Relaxed structures: I4/mcm SrS2(112) on Fd-3m Ge(100)

2 cells of SrS2(112) on 6 of Ge(100), with [11-1] along [001]; the film is strained by −1.7% and −1.8% in the plane and +1.3% along its normal. The learned potential PET-MAD placed the film on the substrate, for up to three pairs of terminations. DFT then relaxed up to 6 Å on each side of the interface, with the rest of the substrate held and the rest of the film rigid, and the same atoms of each slab alone.

The interface (96 Ge, 12 H, 56 S and 28 Sr atoms), relaxed in r2SCAN+rVV10:
192
Lattice="4.0008 4.0008 0 -12.0024 12.0024 0 0 0 56" pbc="T T F"
H -1.188 2.007 6.524
H 1.194 2.016 6.519
H -5.189 6.008 6.524
H -2.807 6.017 6.519
H -1.188 6.008 6.524
H 1.194 6.017 6.519
H -9.19 10.009 6.524
H -6.807 10.017 6.519
H -5.189 10.009 6.524
H -2.807 10.017 6.519
H -9.19 14.01 6.524
H -6.807 14.018 6.519
Ge 0.005 2.009 7.463
Ge -3.996 6.01 7.463
Ge 0.005 6.01 7.463
Ge -7.996 10.011 7.463
Ge -3.996 10.011 7.463
Ge -7.996 14.011 7.463
Ge 0.003 0.008 8.841
Ge -3.997 4.009 8.841
Ge 0.003 4.009 8.841
Ge -7.998 8.01 8.841
Ge -3.997 8.01 8.841
Ge -7.998 12.011 8.841
Ge -1.997 4.005 10.25
Ge 2.004 4.006 10.25
Ge -5.998 8.006 10.25
Ge -1.997 8.006 10.25
Ge -9.999 12.007 10.25
Ge -5.998 12.007 10.25
Ge -1.999 2.005 11.671
Ge 2.001 2.005 11.671
Ge -6 6.005 11.671
Ge -1.999 6.005 11.671
Ge -10.001 10.006 11.671
Ge -6 10.006 11.671
Ge 0 2 13.087
Ge -4.001 6.001 13.087
Ge 0 6.001 13.087
Ge -8.002 10.002 13.087
Ge -4.001 10.002 13.087
Ge -8.002 14.003 13.087
Ge 0 0 14.502
Ge -4.001 4.001 14.502
Ge 0 4.001 14.502
Ge -8.002 8.002 14.502
Ge -4.001 8.002 14.502
Ge -8.002 12.002 14.502
Ge -2 4.001 15.916
Ge 2 4.001 15.916
Ge -6.001 8.002 15.916
Ge -2 8.002 15.916
Ge -10.002 12.002 15.916
Ge -6.001 12.002 15.916
Ge -2 2 17.331
Ge 2 2 17.331
Ge -6.001 6.001 17.331
Ge -2 6.001 17.331
Ge -10.002 10.002 17.331
Ge -6.001 10.002 17.331
Ge 0 2 18.745
Ge -4.001 6.001 18.745
Ge 0 6.001 18.745
Ge -8.002 10.002 18.745
Ge -4.001 10.002 18.745
Ge -8.002 14.003 18.745
Ge 0 0 20.16
Ge -4.001 4.001 20.16
Ge 0 4.001 20.16
Ge -8.002 8.002 20.16
Ge -4.001 8.002 20.16
Ge -8.002 12.002 20.16
Ge -2 4.001 21.574
Ge 2 4.001 21.574
Ge -6.001 8.002 21.574
Ge -2 8.002 21.574
Ge -10.002 12.002 21.574
Ge -6.001 12.002 21.574
Ge -2 2 22.989
Ge 2 2 22.989
Ge -6.001 6.001 22.989
Ge -2 6.001 22.989
Ge -10.002 10.002 22.989
Ge -6.001 10.002 22.989
Ge -4.001 5.976 24.343
Ge -8.004 10.013 24.341
Ge -0.01 2.013 24.356
Ge 0.011 6.002 24.477
Ge -3.999 10 24.457
Ge -7.994 14.012 24.458
Ge -0.006 0.09 25.824
Ge -3.976 7.899 25.791
Ge -8.025 8.096 25.803
Ge -7.963 11.935 25.816
Ge 0 3.922 25.856
Ge -3.99 4.079 25.853
Ge -6.01 7.911 27.164
Ge -9.986 11.939 27.206
Ge -2 3.921 27.309
Ge 2.005 4.016 27.307
Ge -2.01 8.036 27.285
Ge -5.998 12.088 27.311
Ge -5.167 9.951 28.33
Ge -9.12 13.935 28.443
Ge -1.152 5.995 28.489
Ge -2.624 10.016 28.627
Ge 1.478 5.952 28.727
Ge -6.59 14.093 28.707
S -6.022 9.423 30.479
S -0.139 3.366 30.695
S -1.807 6.122 30.907
S -9.432 13.56 30.88
Sr -0.227 0.421 31.014
S -3.122 7.712 31.297
Sr -9.006 9.472 31.262
S -7.871 12.228 31.303
Sr -2.965 3.361 31.398
Sr -5.846 6.55 31.468
S -4.982 10.487 31.976
S 0.989 4.412 32.146
S -6.862 14.616 33.358
S -0.859 8.611 33.48
S -0.549 1.406 34.164
Sr 2.201 2.642 34.156
S -2.024 2.904 34.235
Sr -0.775 5.645 34.207
S -6.564 7.455 34.228
Sr -3.77 8.679 34.208
S -8.053 8.939 34.185
Sr -6.832 11.714 34.172
S -9.808 11.7 34.843
S -3.731 5.698 34.895
S 0.402 3.869 36.356
S -5.599 9.87 36.356
Sr 0.444 0.91 37.069
Sr -2.546 3.915 37.072
S -1.295 6.677 37.069
Sr -5.558 6.911 37.069
S -2.803 8.148 37.07
Sr -8.548 9.916 37.072
S -7.296 12.678 37.069
S -8.804 14.15 37.07
S 1.496 4.957 37.781
S -4.505 10.958 37.781
S -4.355 5.113 39.252
S -10.356 11.114 39.252
S -0.051 1.92 39.966
Sr 2.699 3.159 39.968
S -1.558 3.391 39.967
Sr -0.313 6.155 39.965
S -6.052 7.921 39.966
Sr -3.303 9.16 39.968
S -7.56 9.393 39.967
Sr -6.314 12.156 39.965
S -3.261 6.201 40.678
S -9.262 12.202 40.678
S 0.89 4.357 42.149
S -5.111 10.358 42.149
Sr 0.931 1.398 42.862
Sr -2.058 4.403 42.865
S -0.807 7.165 42.863
Sr -5.07 7.399 42.862
S -2.315 8.636 42.863
Sr -8.06 10.404 42.865
S -6.808 13.166 42.863
S -8.316 14.637 42.863
S 1.984 5.445 43.575
S -4.017 11.446 43.575
S -3.877 5.587 45.019
S -9.879 11.588 45.019
S 0.436 2.415 45.751
Sr 3.191 3.645 45.766
S -1.045 3.901 45.751
Sr 0.183 6.657 45.768
S -5.565 8.417 45.751
Sr -2.81 9.646 45.766
S -7.047 9.902 45.751
Sr -5.818 12.658 45.768
S -2.794 6.675 46.463
S -8.795 12.676 46.463
S 1.451 4.917 48.002
S -4.55 10.918 48.002
Sr 1.349 1.873 48.561
Sr -1.591 4.818 48.562
Sr -4.652 7.874 48.561
S -1.847 9.108 48.648
Sr -7.592 10.819 48.562
S -7.848 15.11 48.648
S -0.355 7.62 48.654
S -6.356 13.621 48.654
S -1.464 2.004 49.444
S -7.465 8.005 49.444

The strained slab of I4/mcm SrS2(112) alone (56 S and 28 Sr atoms), relaxed in r2SCAN+rVV10:
84
Lattice="4.0008 4.0008 0 -12.0024 12.0024 0 0 0 32" pbc="T T F"
S -0.164 3.308 6.551
S -6.164 9.31 6.55
S -1.768 6.216 7.335
S -3.267 7.705 7.327
S -7.768 12.219 7.335
S -9.27 13.704 7.327
Sr -0.022 0.5 7.404
Sr -2.969 3.46 7.406
Sr -6.022 6.503 7.404
Sr -8.969 9.462 7.406
S 0.944 4.424 7.97
S -5.057 10.426 7.969
S -0.82 8.654 9.494
S -6.821 14.655 9.494
S -0.567 1.423 10.217
Sr 2.202 2.667 10.185
S -2.05 2.909 10.219
Sr -0.807 5.681 10.189
S -6.568 7.424 10.217
Sr -3.799 8.669 10.186
S -8.052 8.911 10.219
Sr -6.807 11.683 10.189
S -3.742 5.737 10.941
S -9.743 11.739 10.941
S 0.402 3.879 12.387
S -5.599 9.88 12.387
Sr 0.444 0.92 13.1
Sr -2.546 3.925 13.103
S -1.295 6.687 13.101
Sr -5.558 6.921 13.1
S -2.803 8.158 13.101
Sr -8.548 9.926 13.103
S -7.296 12.688 13.101
S -8.804 14.16 13.101
S 1.496 4.967 13.813
S -4.505 10.968 13.813
S -4.355 5.123 15.284
S -10.356 11.124 15.284
S -0.051 1.93 15.997
Sr 2.699 3.169 16
S -1.559 3.401 15.998
Sr -0.313 6.165 15.997
S -6.052 7.931 15.997
Sr -3.303 9.17 16
S -7.56 9.403 15.998
Sr -6.314 12.166 15.997
S -3.261 6.211 16.709
S -9.262 12.212 16.709
S 0.89 4.367 18.18
S -5.112 10.368 18.18
Sr 0.931 1.408 18.893
Sr -2.059 4.413 18.896
S -0.807 7.175 18.894
Sr -5.07 7.409 18.893
S -2.315 8.646 18.895
Sr -8.06 10.414 18.896
S -6.809 13.176 18.894
S -8.316 14.648 18.895
S 1.984 5.455 19.606
S -4.017 11.456 19.606
S -3.878 5.597 21.051
S -9.879 11.598 21.051
S 0.436 2.426 21.783
Sr 3.191 3.655 21.797
S -1.046 3.911 21.782
Sr 0.183 6.667 21.8
S -5.565 8.427 21.783
Sr -2.81 9.656 21.797
S -7.047 9.912 21.782
Sr -5.818 12.669 21.8
S -2.794 6.685 22.495
S -8.795 12.686 22.495
S 1.451 4.927 24.034
S -4.551 10.928 24.034
Sr 1.349 1.883 24.592
Sr -1.591 4.828 24.593
Sr -4.653 7.884 24.592
Sr -7.592 10.829 24.593
S -0.355 7.63 24.685
S -1.847 9.118 24.68
S -6.356 13.631 24.685
S -7.848 15.12 24.68
S -1.464 2.014 25.475
S -7.465 8.015 25.475
